Relaxed structures: I41md TaP(001) on Fm-3m MgS(100)

5 cells of TaP(001) on 4 of MgS(100), with [120] along [011]; the film is strained by −1.2% and −1.2% in the plane and +1.4% along its normal. The learned potential PET-MAD placed the film on the substrate, for up to three pairs of terminations. DFT then relaxed up to 6 Å on each side of the interface, with the rest of the substrate held and the rest of the film rigid, and the same atoms of each slab alone.

The interface (28 Mg, 25 P, 28 S and 25 Ta atoms), relaxed in r2SCAN+rVV10:
106
Lattice="7.3259 0 0 0 7.3259 0 0 0 44.8" pbc="T T F"
S 1.83 1.828 7.21
S 5.493 1.828 7.21
S 1.83 5.491 7.21
S 5.493 5.491 7.21
Mg 3.66 3.662 7.393
Mg 7.323 3.662 7.393
Mg 3.66 7.325 7.393
Mg 7.323 7.325 7.393
Mg 1.831 1.831 9.821
Mg 5.494 1.831 9.821
Mg 1.831 5.494 9.821
Mg 5.494 5.494 9.821
S -0.001 3.66 9.901
S 3.662 3.66 9.901
S -0.001 7.323 9.901
S 3.662 7.323 9.901
Mg 0 0 12.465
Mg 3.663 0 12.465
S 1.831 1.831 12.465
S 5.494 1.831 12.465
Mg 0 3.663 12.465
Mg 3.663 3.663 12.465
S 1.831 5.494 12.465
S 5.494 5.494 12.465
S 0 0 15.055
S 3.663 0 15.055
Mg 1.831 1.831 15.055
Mg 5.494 1.831 15.055
S 0 3.663 15.055
S 3.663 3.663 15.055
Mg 1.831 5.494 15.055
Mg 5.494 5.494 15.055
Mg 0 0 17.645
Mg 3.663 0 17.645
S 1.831 1.831 17.645
S 5.494 1.831 17.645
Mg 0 3.663 17.645
Mg 3.663 3.663 17.645
S 1.831 5.494 17.645
S 5.494 5.494 17.645
Mg 1.822 1.803 20.185
S 0.031 3.667 20.197
S 3.653 3.67 20.227
Mg 5.492 1.85 20.286
Mg 5.514 5.439 20.312
Mg 1.819 5.543 20.28
S 3.692 7.301 20.27
S 7.276 7.31 20.261
S 1.785 1.788 22.657
Mg 3.373 3.707 22.729
Mg 3.817 0.128 22.843
Mg 0.036 3.537 22.752
Mg 0.015 0.017 22.868
S 5.579 5.261 22.945
S 5.476 1.948 23.043
S 1.861 5.694 23.086
Ta 0.18 5.204 25.133
Ta 1.674 2.227 25.169
Ta 4.655 3.673 25.175
Ta 5.92 0.739 25.308
Ta 3.106 6.565 25.396
P 0.88 0.071 26.088
P 3.777 1.508 26.147
P 6.833 2.954 26.087
P 2.39 4.345 26.118
P 5.321 5.86 26.175
Ta 2.366 0.741 28.04
Ta 5.315 2.221 28.023
Ta 0.908 3.677 28.018
Ta 6.785 6.61 28.043
Ta 3.833 5.129 28.051
P 4.576 0.017 29.005
P 0.174 1.484 29.006
P 3.103 2.938 29.009
P 6.044 4.406 29.011
P 1.644 5.87 29.012
Ta 0.91 0.012 30.905
Ta 3.84 1.477 30.905
Ta 6.771 2.942 30.905
Ta 2.375 4.407 30.905
Ta 5.305 5.873 30.905
P 6.039 0.744 31.874
P 1.643 2.209 31.874
P 4.574 3.674 31.874
P 0.178 5.139 31.874
P 3.108 6.604 31.874
Ta 4.577 0.006 33.758
Ta 0.182 1.471 33.758
Ta 3.112 2.936 33.758
Ta 6.043 4.401 33.758
Ta 1.647 5.866 33.758
P 2.38 0.739 34.745
P 5.31 2.204 34.745
P 0.915 3.669 34.745
P 3.845 5.134 34.745
P 6.776 6.6 34.745
Ta 6.043 0.736 36.688
Ta 1.647 2.201 36.688
Ta 4.578 3.667 36.688
Ta 0.182 5.132 36.688
Ta 3.113 6.597 36.688
P 0.913 0.004 37.634
P 3.843 1.469 37.634
P 6.774 2.935 37.634
P 2.378 4.4 37.634
P 5.308 5.865 37.634

The strained slab of I41md TaP(001) alone (25 P and 25 Ta atoms), relaxed in r2SCAN+rVV10:
50
Lattice="7.3259 0 0 0 7.3259 0 0 0 25.6" pbc="T T F"
Ta 6.038 0.721 6.551
Ta 1.643 2.186 6.551
Ta 4.573 3.652 6.551
Ta 0.178 5.117 6.551
Ta 3.108 6.582 6.551
P 3.84 1.454 7.416
P 6.771 2.919 7.416
P 2.375 4.384 7.416
P 5.306 5.85 7.416
P 0.91 7.315 7.416
Ta 2.376 0.721 9.326
Ta 5.306 2.186 9.326
Ta 0.911 3.651 9.326
Ta 3.841 5.116 9.326
Ta 6.772 6.582 9.326
P 0.178 1.454 10.305
P 3.109 2.919 10.305
P 6.039 4.384 10.305
P 1.643 5.849 10.305
P 4.574 7.314 10.305
Ta 3.841 1.454 12.197
Ta 6.772 2.919 12.197
Ta 2.376 4.384 12.197
Ta 5.307 5.849 12.197
Ta 0.911 7.314 12.197
P 6.04 0.72 13.166
P 1.644 2.185 13.166
P 4.575 3.651 13.166
P 0.179 5.116 13.166
P 3.11 6.581 13.166
Ta 0.183 1.447 15.05
Ta 3.113 2.913 15.05
Ta 6.044 4.378 15.05
Ta 1.648 5.843 15.05
Ta 4.579 7.308 15.05
P 2.381 0.715 16.037
P 5.311 2.181 16.037
P 0.916 3.646 16.037
P 3.846 5.111 16.037
P 6.777 6.576 16.037
Ta 6.044 0.713 17.98
Ta 1.648 2.178 17.98
Ta 4.579 3.643 17.98
Ta 0.183 5.108 17.98
Ta 3.114 6.574 17.98
P 3.844 1.446 18.925
P 6.775 2.911 18.925
P 2.379 4.376 18.925
P 5.309 5.841 18.925
P 0.914 7.307 18.925
